Relaxed structures: amorphous InYO3 on 4H-SiC

The learned potential PET-MAD made the insulator by melting and quenching. DFT then relaxed each cell, the stacks only partly.

A periodic stack with two interfaces, and hydrogen caps where the channel is cut (C120H24In20O72Si120Y20), relaxed in r2SCAN:
376
Lattice="9.2284 5.328 0 -9.2284 5.328 0 0 0 46.7076" pbc="T T T"
Si 4.585 7.974 0.023
Si -3.096 5.328 0.052
C -0.014 1.778 0.568
C 3.081 1.793 0.622
C -7.667 4.428 0.604
C 1.55 4.437 0.594
C 4.647 4.441 0.612
C -1.53 4.456 0.645
C -3.075 7.101 0.644
C 0.002 7.101 0.593
C 3.052 7.076 0.634
C -1.515 9.755 0.601
C -3.078 1.782 0.661
C -4.629 4.426 0.657
Si -3.075 1.781 2.516
Si -0.004 1.781 2.474
Si 3.077 1.786 2.501
Si -7.687 4.439 2.488
Si -4.619 4.441 2.52
Si -1.533 4.447 2.51
Si 1.54 4.445 2.484
Si 4.62 4.446 2.493
Si -3.073 7.111 2.51
Si 0.001 7.11 2.482
Si 3.067 7.103 2.501
Si -1.533 9.768 2.486
C -1.538 0.888 3.142
C 1.538 0.888 3.142
C -6.152 3.552 3.142
C -3.076 3.552 3.142
C 0 3.552 3.142
C 3.076 3.552 3.142
C 6.152 3.552 3.142
C -4.614 6.216 3.142
C -1.538 6.216 3.142
C 1.538 6.216 3.142
C 4.614 6.216 3.142
C 0 8.88 3.142
Si -1.538 0.888 5.036
Si 1.538 0.888 5.036
Si -6.152 3.552 5.036
Si -3.076 3.552 5.036
Si 0 3.552 5.036
Si 3.076 3.552 5.036
Si 6.152 3.552 5.036
Si -4.614 6.216 5.036
Si -1.538 6.216 5.036
Si 1.538 6.216 5.036
Si 4.614 6.216 5.036
Si 0 8.88 5.036
C -3.076 1.776 5.666
C 0 1.776 5.666
C 3.076 1.776 5.666
C -7.69 4.44 5.666
C -4.614 4.44 5.666
C -1.538 4.44 5.666
C 1.538 4.44 5.666
C 4.614 4.44 5.666
C 7.69 4.44 5.666
C -3.076 7.104 5.666
C 0 7.104 5.666
C 3.076 7.104 5.666
Si -3.076 1.776 7.554
Si 0 1.776 7.554
Si 3.076 1.776 7.554
Si -7.69 4.44 7.554
Si -4.614 4.44 7.554
Si -1.538 4.44 7.554
Si 1.538 4.44 7.554
Si 4.614 4.44 7.554
Si 7.69 4.44 7.554
Si -3.076 7.104 7.554
Si 0 7.104 7.554
Si 3.076 7.104 7.554
C 0 0 8.178
C -4.614 2.664 8.178
C -1.538 2.664 8.178
C 1.538 2.664 8.178
C 4.614 2.664 8.178
C -6.152 5.328 8.178
C -3.076 5.328 8.178
C 0 5.328 8.178
C 3.076 5.328 8.178
C 6.152 5.328 8.178
C -1.538 7.992 8.178
C 1.538 7.992 8.178
Si 0 0 10.071
Si -4.614 2.664 10.071
Si -1.538 2.664 10.071
Si 1.538 2.664 10.071
Si 4.614 2.664 10.071
Si -6.152 5.328 10.071
Si -3.076 5.328 10.071
Si 0 5.328 10.071
Si 3.076 5.328 10.071
Si 6.152 5.328 10.071
Si -1.538 7.992 10.071
Si 1.538 7.992 10.071
C -3.076 1.776 10.702
C 0 1.776 10.702
C 3.076 1.776 10.702
C -7.69 4.44 10.702
C -4.614 4.44 10.702
C -1.538 4.44 10.702
C 1.538 4.44 10.702
C 4.614 4.44 10.702
C 7.69 4.44 10.702
C -3.076 7.104 10.702
C 0 7.104 10.702
C 3.076 7.104 10.702
H -3.076 1.776 11.772
H 0 1.776 11.772
H 3.076 1.776 11.772
H -7.69 4.44 11.772
H -4.614 4.44 11.772
H -1.538 4.44 11.772
H 1.538 4.44 11.772
H 4.614 4.44 11.772
H 7.69 4.44 11.772
H -3.076 7.104 11.772
H 0 7.104 11.772
H 3.076 7.104 11.772
H -3.076 1.776 15.632
H 0 1.776 15.632
H 3.076 1.776 15.632
H -7.69 4.44 15.632
H -4.614 4.44 15.632
H -1.538 4.44 15.632
H 1.538 4.44 15.632
H 4.614 4.44 15.632
H 7.69 4.44 15.632
H -3.076 7.104 15.632
H 0 7.104 15.632
H 3.076 7.104 15.632
C -3.076 1.776 16.702
C 0 1.776 16.702
C 3.076 1.776 16.702
C -7.69 4.44 16.702
C -4.614 4.44 16.702
C -1.538 4.44 16.702
C 1.538 4.44 16.702
C 4.614 4.44 16.702
C 7.69 4.44 16.702
C -3.076 7.104 16.702
C 0 7.104 16.702
C 3.076 7.104 16.702
Si 0 0 17.333
Si -4.614 2.664 17.333
Si -1.538 2.664 17.333
Si 1.538 2.664 17.333
Si 4.614 2.664 17.333
Si -6.152 5.328 17.333
Si -3.076 5.328 17.333
Si 0 5.328 17.333
Si 3.076 5.328 17.333
Si 6.152 5.328 17.333
Si -1.538 7.992 17.333
Si 1.538 7.992 17.333
C 0 0 19.227
C -4.614 2.664 19.227
C -1.538 2.664 19.227
C 1.538 2.664 19.227
C 4.614 2.664 19.227
C -6.152 5.328 19.227
C -3.076 5.328 19.227
C 0 5.328 19.227
C 3.076 5.328 19.227
C 6.152 5.328 19.227
C -1.538 7.992 19.227
C 1.538 7.992 19.227
Si -3.076 1.776 19.85
Si 0 1.776 19.85
Si 3.076 1.776 19.85
Si -7.69 4.44 19.85
Si -4.614 4.44 19.85
Si -1.538 4.44 19.85
Si 1.538 4.44 19.85
Si 4.614 4.44 19.85
Si 7.69 4.44 19.85
Si -3.076 7.104 19.85
Si 0 7.104 19.85
Si 3.076 7.104 19.85
C -3.076 1.776 21.738
C 0 1.776 21.738
C 3.076 1.776 21.738
C -7.69 4.44 21.738
C -4.614 4.44 21.738
C -1.538 4.44 21.738
C 1.538 4.44 21.738
C 4.614 4.44 21.738
C 7.69 4.44 21.738
C -3.076 7.104 21.738
C 0 7.104 21.738
C 3.076 7.104 21.738
Si -1.538 0.888 22.369
Si 1.538 0.888 22.369
Si -6.152 3.552 22.369
Si -3.076 3.552 22.369
Si 0 3.552 22.369
Si 3.076 3.552 22.369
Si 6.152 3.552 22.369
Si -4.614 6.216 22.369
Si -1.538 6.216 22.369
Si 1.538 6.216 22.369
Si 4.614 6.216 22.369
Si 0 8.88 22.369
C -1.538 0.888 24.262
C 1.538 0.888 24.262
C -6.152 3.552 24.262
C -3.076 3.552 24.262
C 0 3.552 24.262
C 3.076 3.552 24.262
C 6.152 3.552 24.262
C -4.614 6.216 24.262
C -1.538 6.216 24.262
C 1.538 6.216 24.262
C 4.614 6.216 24.262
C 0 8.88 24.262
Si -0.001 1.778 24.888
Si 3.079 1.783 24.904
Si -4.615 4.435 24.875
Si -1.533 4.447 24.9
Si 1.532 4.449 24.879
Si 4.617 4.44 24.921
Si 7.687 4.443 24.927
Si -3.078 7.112 24.913
Si -0.002 7.106 24.92
Si 3.073 7.101 24.905
Si 6.152 7.101 24.907
Si 1.534 9.766 24.898
C -0.003 1.777 26.749
C -4.624 4.412 26.735
C 1.52 4.457 26.731
C 3.07 1.78 26.793
C 4.616 4.43 26.814
C 7.683 4.438 26.84
C -1.535 4.455 26.772
C -3.088 7.107 26.8
C -0.004 7.103 26.823
C 3.064 7.08 26.793
C 6.149 7.092 26.788
C 1.531 9.754 26.779
Si -6.144 5.314 27.347
Si 0.007 0.026 27.42
Si -1.536 2.684 27.403
Si 1.513 2.715 27.354
Si -3.103 5.317 27.36
Si 3.053 5.287 27.414
Si 1.542 7.986 27.445
Si 4.61 7.971 27.395
Si 4.602 2.667 27.504
Si 0.009 5.324 27.466
Si 6.136 5.342 27.499
Si -1.549 7.98 27.466
O -1.513 2.714 28.99
O 1.476 2.855 28.963
O 2.947 5.18 29.038
O -6.108 5.271 28.98
O -3.225 5.263 28.97
O 4.538 7.936 29.037
O 0.118 0.073 29.057
O 4.578 2.661 29.133
O 0.042 5.316 29.105
O 6.128 5.364 29.147
O -1.548 7.941 29.127
O 1.566 7.982 29.107
Y 1.803 1.167 30.173
In 3.045 6.83 30.183
In 5.97 3.559 30.413
Y -4.677 4.379 30.393
Y -1.681 5.583 30.467
Y 0.009 8.964 30.49
Y -1.976 1.596 30.696
Y 1.274 4.167 30.854
O -2.75 3.705 31.236
O 0.026 2.123 31.406
O 7.547 4.712 31.396
O -7.802 4.948 31.615
O -2.87 7.08 31.55
O 3.805 7.994 31.692
O 2.564 5.597 31.853
O 2.594 2.352 32.023
O -0.311 5.031 32.042
O 0.468 7.894 32.332
O 5.117 4.084 32.643
O -4.956 5.074 32.637
Y -4.619 7.264 32.951
In 1.004 1.284 33.051
In -3.705 3.402 33.053
Y 2.272 8.879 33.075
O 6.13 6.708 33.182
Y 3.987 5.789 33.468
Y 7.104 4.59 33.587
Y -0.439 6.511 33.601
O -7.11 5.344 34.371
O -1.866 7.939 34.411
O -0.499 0.888 34.497
O 3.671 7.921 34.518
O -3.027 4.001 34.896
O -4.919 7.044 35.1
Y -2.292 1.985 35.443
O 3.119 5.06 35.447
O 0.68 7.145 35.392
Y -5.032 4.884 35.58
O 6.268 5.219 35.61
In -8.269 5.512 36.068
In 3.313 3.134 36.19
Y 2.651 7.139 36.449
In -1.033 7.949 36.397
O 1.538 2.138 36.672
O -6.75 4.079 36.872
O 4.896 7.188 37.163
O -0.292 9.741 37.275
O -1.597 2.675 37.381
O -4.002 5.251 37.474
In 5.627 5.208 37.558
O 4.646 3.339 37.785
In -3.098 7.046 37.95
In -3.382 3.412 38.194
Y 0.323 2.914 38.353
O 1.716 7.055 38.498
Y 1.246 9.177 38.915
O -0.326 4.695 39.425
O 5.838 5.191 39.581
O 2.299 3.41 39.725
O -6.645 5.184 39.931
O -0.172 1.588 39.961
In 1.474 5.559 39.953
O -3.247 7.223 40.012
O -3.366 3.794 40.157
O -0.467 9.272 40.381
Y 4.455 3.536 40.603
In 7.473 5.615 40.805
In 1.765 1.593 40.9
In -4.812 4.985 41.052
Y -1.325 3.862 41.247
In -1.634 7.797 41.198
O 2.381 6.131 41.596
O -5.366 6.896 41.718
O 6.328 3.991 42.07
O -1.901 1.821 42.208
O -0.572 6.346 42.174
O 0.523 3.406 42.414
O -2.761 4.875 42.573
O 3.515 3.84 42.741
O -5.47 3.875 42.695
O -7.755 5.998 42.795
Y 1.698 5.112 43.329
Y -0.304 1.758 43.749
In 3.143 1.891 43.731
In -3.679 3.56 43.835
In -7.221 4.199 43.794
In 5.157 4.387 43.858
In -1.639 6.136 43.968
O 1.543 2.668 45.003
O 3.195 5.243 45.027
O -9.082 5.276 45.018
O 0.017 5.312 45.022
O -1.651 7.924 45.014
O 1.52 7.947 44.991
O -4.573 7.978 45.049
O -1.72 2.806 45.062
O -3.163 5.276 45.144
O -6.086 5.461 45.07
O 6.306 5.455 45.074
O 4.471 7.87 45.144
Si 1.542 2.681 46.64
Si -9.203 5.314 46.626
Si 3.108 5.331 46.631
Si -1.547 7.996 46.623
Si 1.54 7.99 46.615
Si -1.587 2.713 46.677
Si 0.013 5.334 46.657
Si -6.133 5.36 46.702
Si 6.192 5.369 46.681
Si -4.592 7.999 46.693

A periodic stack with two interfaces, and hydrogen caps where the channel is cut (C120H24In20O72Si120Y20), relaxed in r2SCAN:
376
Lattice="9.2284 5.328 0 -9.2284 5.328 0 0 0 45.7613" pbc="T T T"
Si 1.544 2.624 0.017
Si 4.604 2.67 0.01
C 0.014 1.727 0.632
C -4.583 4.396 0.615
C -1.517 4.412 0.57
C 1.533 4.413 0.616
C 4.639 4.433 0.642
C -3.07 7.077 0.579
C 0.007 7.117 0.61
C 3.108 7.058 0.603
C 6.188 7.077 0.618
C -1.526 9.74 0.61
C 1.567 9.734 0.626
C -6.136 7.082 0.656
Si -3.07 1.775 2.499
Si 0 1.77 2.503
Si -7.687 4.439 2.497
Si -4.609 4.438 2.492
Si -1.535 4.439 2.474
Si 1.536 4.441 2.497
Si 4.619 4.447 2.508
Si -6.149 7.104 2.514
Si -3.074 7.101 2.481
Si -0.001 7.114 2.492
Si 3.083 7.1 2.491
Si -1.535 9.767 2.492
C -1.538 0.888 3.142
C 1.538 0.888 3.142
C -6.152 3.552 3.142
C -3.076 3.552 3.142
C 0 3.552 3.142
C 3.076 3.552 3.142
C 6.152 3.552 3.142
C -4.614 6.216 3.142
C -1.538 6.216 3.142
C 1.538 6.216 3.142
C 4.614 6.216 3.142
C 0 8.88 3.142
Si -1.538 0.888 5.036
Si 1.538 0.888 5.036
Si -6.152 3.552 5.036
Si -3.076 3.552 5.036
Si 0 3.552 5.036
Si 3.076 3.552 5.036
Si 6.152 3.552 5.036
Si -4.614 6.216 5.036
Si -1.538 6.216 5.036
Si 1.538 6.216 5.036
Si 4.614 6.216 5.036
Si 0 8.88 5.036
C -3.076 1.776 5.666
C 0 1.776 5.666
C 3.076 1.776 5.666
C -7.69 4.44 5.666
C -4.614 4.44 5.666
C -1.538 4.44 5.666
C 1.538 4.44 5.666
C 4.614 4.44 5.666
C 7.69 4.44 5.666
C -3.076 7.104 5.666
C 0 7.104 5.666
C 3.076 7.104 5.666
Si -3.076 1.776 7.554
Si 0 1.776 7.554
Si 3.076 1.776 7.554
Si -7.69 4.44 7.554
Si -4.614 4.44 7.554
Si -1.538 4.44 7.554
Si 1.538 4.44 7.554
Si 4.614 4.44 7.554
Si 7.69 4.44 7.554
Si -3.076 7.104 7.554
Si 0 7.104 7.554
Si 3.076 7.104 7.554
C 0 0 8.178
C -4.614 2.664 8.178
C -1.538 2.664 8.178
C 1.538 2.664 8.178
C 4.614 2.664 8.178
C -6.152 5.328 8.178
C -3.076 5.328 8.178
C 0 5.328 8.178
C 3.076 5.328 8.178
C 6.152 5.328 8.178
C -1.538 7.992 8.178
C 1.538 7.992 8.178
Si 0 0 10.071
Si -4.614 2.664 10.071
Si -1.538 2.664 10.071
Si 1.538 2.664 10.071
Si 4.614 2.664 10.071
Si -6.152 5.328 10.071
Si -3.076 5.328 10.071
Si 0 5.328 10.071
Si 3.076 5.328 10.071
Si 6.152 5.328 10.071
Si -1.538 7.992 10.071
Si 1.538 7.992 10.071
C -3.076 1.776 10.702
C 0 1.776 10.702
C 3.076 1.776 10.702
C -7.69 4.44 10.702
C -4.614 4.44 10.702
C -1.538 4.44 10.702
C 1.538 4.44 10.702
C 4.614 4.44 10.702
C 7.69 4.44 10.702
C -3.076 7.104 10.702
C 0 7.104 10.702
C 3.076 7.104 10.702
H -3.076 1.776 11.772
H 0 1.776 11.772
H 3.076 1.776 11.772
H -7.69 4.44 11.772
H -4.614 4.44 11.772
H -1.538 4.44 11.772
H 1.538 4.44 11.772
H 4.614 4.44 11.772
H 7.69 4.44 11.772
H -3.076 7.104 11.772
H 0 7.104 11.772
H 3.076 7.104 11.772
H -3.076 1.776 15.632
H 0 1.776 15.632
H 3.076 1.776 15.632
H -7.69 4.44 15.632
H -4.614 4.44 15.632
H -1.538 4.44 15.632
H 1.538 4.44 15.632
H 4.614 4.44 15.632
H 7.69 4.44 15.632
H -3.076 7.104 15.632
H 0 7.104 15.632
H 3.076 7.104 15.632
C -3.076 1.776 16.702
C 0 1.776 16.702
C 3.076 1.776 16.702
C -7.69 4.44 16.702
C -4.614 4.44 16.702
C -1.538 4.44 16.702
C 1.538 4.44 16.702
C 4.614 4.44 16.702
C 7.69 4.44 16.702
C -3.076 7.104 16.702
C 0 7.104 16.702
C 3.076 7.104 16.702
Si 0 0 17.333
Si -4.614 2.664 17.333
Si -1.538 2.664 17.333
Si 1.538 2.664 17.333
Si 4.614 2.664 17.333
Si -6.152 5.328 17.333
Si -3.076 5.328 17.333
Si 0 5.328 17.333
Si 3.076 5.328 17.333
Si 6.152 5.328 17.333
Si -1.538 7.992 17.333
Si 1.538 7.992 17.333
C 0 0 19.227
C -4.614 2.664 19.227
C -1.538 2.664 19.227
C 1.538 2.664 19.227
C 4.614 2.664 19.227
C -6.152 5.328 19.227
C -3.076 5.328 19.227
C 0 5.328 19.227
C 3.076 5.328 19.227
C 6.152 5.328 19.227
C -1.538 7.992 19.227
C 1.538 7.992 19.227
Si -3.076 1.776 19.85
Si 0 1.776 19.85
Si 3.076 1.776 19.85
Si -7.69 4.44 19.85
Si -4.614 4.44 19.85
Si -1.538 4.44 19.85
Si 1.538 4.44 19.85
Si 4.614 4.44 19.85
Si 7.69 4.44 19.85
Si -3.076 7.104 19.85
Si 0 7.104 19.85
Si 3.076 7.104 19.85
C -3.076 1.776 21.738
C 0 1.776 21.738
C 3.076 1.776 21.738
C -7.69 4.44 21.738
C -4.614 4.44 21.738
C -1.538 4.44 21.738
C 1.538 4.44 21.738
C 4.614 4.44 21.738
C 7.69 4.44 21.738
C -3.076 7.104 21.738
C 0 7.104 21.738
C 3.076 7.104 21.738
Si -1.538 0.888 22.369
Si 1.538 0.888 22.369
Si -6.152 3.552 22.369
Si -3.076 3.552 22.369
Si 0 3.552 22.369
Si 3.076 3.552 22.369
Si 6.152 3.552 22.369
Si -4.614 6.216 22.369
Si -1.538 6.216 22.369
Si 1.538 6.216 22.369
Si 4.614 6.216 22.369
Si 0 8.88 22.369
C -1.538 0.888 24.262
C 1.538 0.888 24.262
C -6.152 3.552 24.262
C -3.076 3.552 24.262
C 0 3.552 24.262
C 3.076 3.552 24.262
C 6.152 3.552 24.262
C -4.614 6.216 24.262
C -1.538 6.216 24.262
C 1.538 6.216 24.262
C 4.614 6.216 24.262
C 0 8.88 24.262
Si -3.074 1.779 24.912
Si -0.001 1.774 24.917
Si 3.071 1.781 24.891
Si -7.7 4.446 24.91
Si -4.616 4.442 24.877
Si -1.539 4.443 24.904
Si 1.542 4.444 24.922
Si 4.611 4.454 24.912
Si 7.689 4.451 24.916
Si -3.086 7.114 24.885
Si -0.009 7.109 24.918
Si 3.079 7.115 24.915
C -4.621 4.452 26.732
C -3.071 1.786 26.791
C -0.008 1.773 26.806
C 3.052 1.783 26.754
C -1.554 4.451 26.789
C 1.542 4.454 26.834
C 4.597 4.482 26.792
C 7.672 4.461 26.803
C -3.123 7.134 26.751
C -0.042 7.115 26.827
C 3.077 7.149 26.81
C 1.506 9.781 26.79
Si -3.115 5.368 27.343
Si -4.578 2.713 27.425
Si 1.53 2.655 27.434
Si 4.558 2.713 27.408
Si -6.153 5.335 27.377
Si -0.023 5.327 27.442
Si -1.622 8.032 27.414
Si 1.51 8.024 27.435
Si -1.531 2.671 27.457
Si 9.196 5.336 27.505
Si 3.091 5.394 27.469
Si 6.139 5.359 27.485
O 4.449 2.781 29.009
O -6.138 5.298 28.982
O -3.173 5.406 28.978
O 1.54 2.602 29.086
O -1.498 2.709 29.073
O -4.469 2.818 29.059
O 0.001 5.286 29.097
O 6.106 5.397 29.091
O 3.063 5.543 29.114
O 1.456 7.985 29.069
O -1.806 8.055 29.05
O 9.197 5.319 29.152
Y -2.719 3.817 30.339
Y 1.667 4.433 30.312
Y -7.508 6.026 30.327
In -3.617 7.072 30.284
Y -0.308 7.153 30.359
Y 3.145 7.629 30.443
In 7.163 4.812 30.695
O -2.03 6.014 31.368
O 1.45 6.382 31.402
O -6.883 4.222 31.463
O -5.496 6.823 31.515
O -0.735 8.859 31.744
O -4.279 3.328 31.832
O -3.341 8.611 31.768
O 6.777 6.213 32.206
O 1.751 3.587 32.448
In 3.975 3.482 32.509
In -5.199 5.064 32.623
O 3.74 5.553 32.62
In 1.002 9.038 32.971
O 0.495 0.433 33.28
Y 4.949 7.107 33.392
Y -2.009 7.42 33.388
Y 1.716 5.88 33.646
O 2.789 8.051 33.736
O -3.481 5.655 33.822
O 0.104 7.317 33.811
In 7.786 5.721 34.012
Y 1.468 2.175 34.269
O -6.212 5.616 34.391
O 3.685 3.023 34.514
O -2.571 2.046 34.728
O 6.816 3.983 34.751
O -0.176 3.531 35.199
Y -2.276 4.225 35.315
In -4.583 6.614 35.472
In -6.134 3.817 35.593
O -1.881 6.522 35.769
O 4.3 7.311 35.773
O 1.924 5.542 35.919
O -0.714 0.584 36.149
O -4.361 4.749 36.389
O 2.024 2.195 36.471
In 3.23 3.881 36.488
In -2.309 8.567 36.745
Y 6.128 6.469 36.779
In 0.809 9.987 36.938
O -4.29 7.986 37.036
Y 0.003 2.509 37.253
In 2.928 6.821 37.328
O -2.331 3.062 37.375
Y -0.33 6.183 37.438
O -0.466 8.475 37.701
O 4.201 5.255 37.76
O 0.234 4.282 38.324
O 6.723 4.952 38.327
In -3.808 4.362 38.414
O -2.253 5.907 38.565
O 3.824 8.261 38.615
O 0.875 0.683 38.7
O 1.448 6.671 38.777
Y 4.942 4.475 39.744
O -4.782 5.637 39.793
In -6.596 6.68 39.755
Y -0.821 10.127 39.874
O 2.946 3.465 40.081
In 2.313 8.058 40.145
Y 0.968 4.8 40.262
In -2.79 6.706 40.384
O -2.439 8.824 40.732
O 0.557 8.884 40.886
O -1.008 6.021 41.312
O -1.275 0.841 41.507
O 1.799 6.336 41.545
O -3.026 3.574 41.705
O 4.839 5.485 41.706
O 3.453 8.526 41.732
O 0.547 3.375 41.831
O -6.949 6.412 41.763
O -4.225 7.304 41.832
Y -4.828 4.984 42.439
In 6.276 6.967 42.544
Y 2.926 3.121 42.598
Y 0.114 7.531 42.585
In 0.382 1.337 42.718
Y -1.308 4.362 42.762
In 6.069 3.572 42.855
In 3.26 6.838 42.939
O -3.066 5.227 44.037
O -1.58 8.029 44.03
O -1.444 2.499 44.072
O 3.051 5.124 44.097
O -6.05 5.315 44.149
O 6.212 5.316 44.077
O -0.009 5.538 44.096
O 4.751 7.837 44.088
O 1.664 7.865 44.113
O 0.045 10.51 44.098
O 1.545 2.528 44.167
O 4.527 2.805 44.161
Si -1.5 2.616 45.715
Si -6.127 5.32 45.727
Si -3.074 5.308 45.653
Si 3.083 5.27 45.724
Si 6.18 5.318 45.722
Si 0.022 5.367 45.7
Si -1.54 7.991 45.689
Si 1.583 7.975 45.729
Si 4.658 7.956 45.722
Si 0.031 10.617 45.698
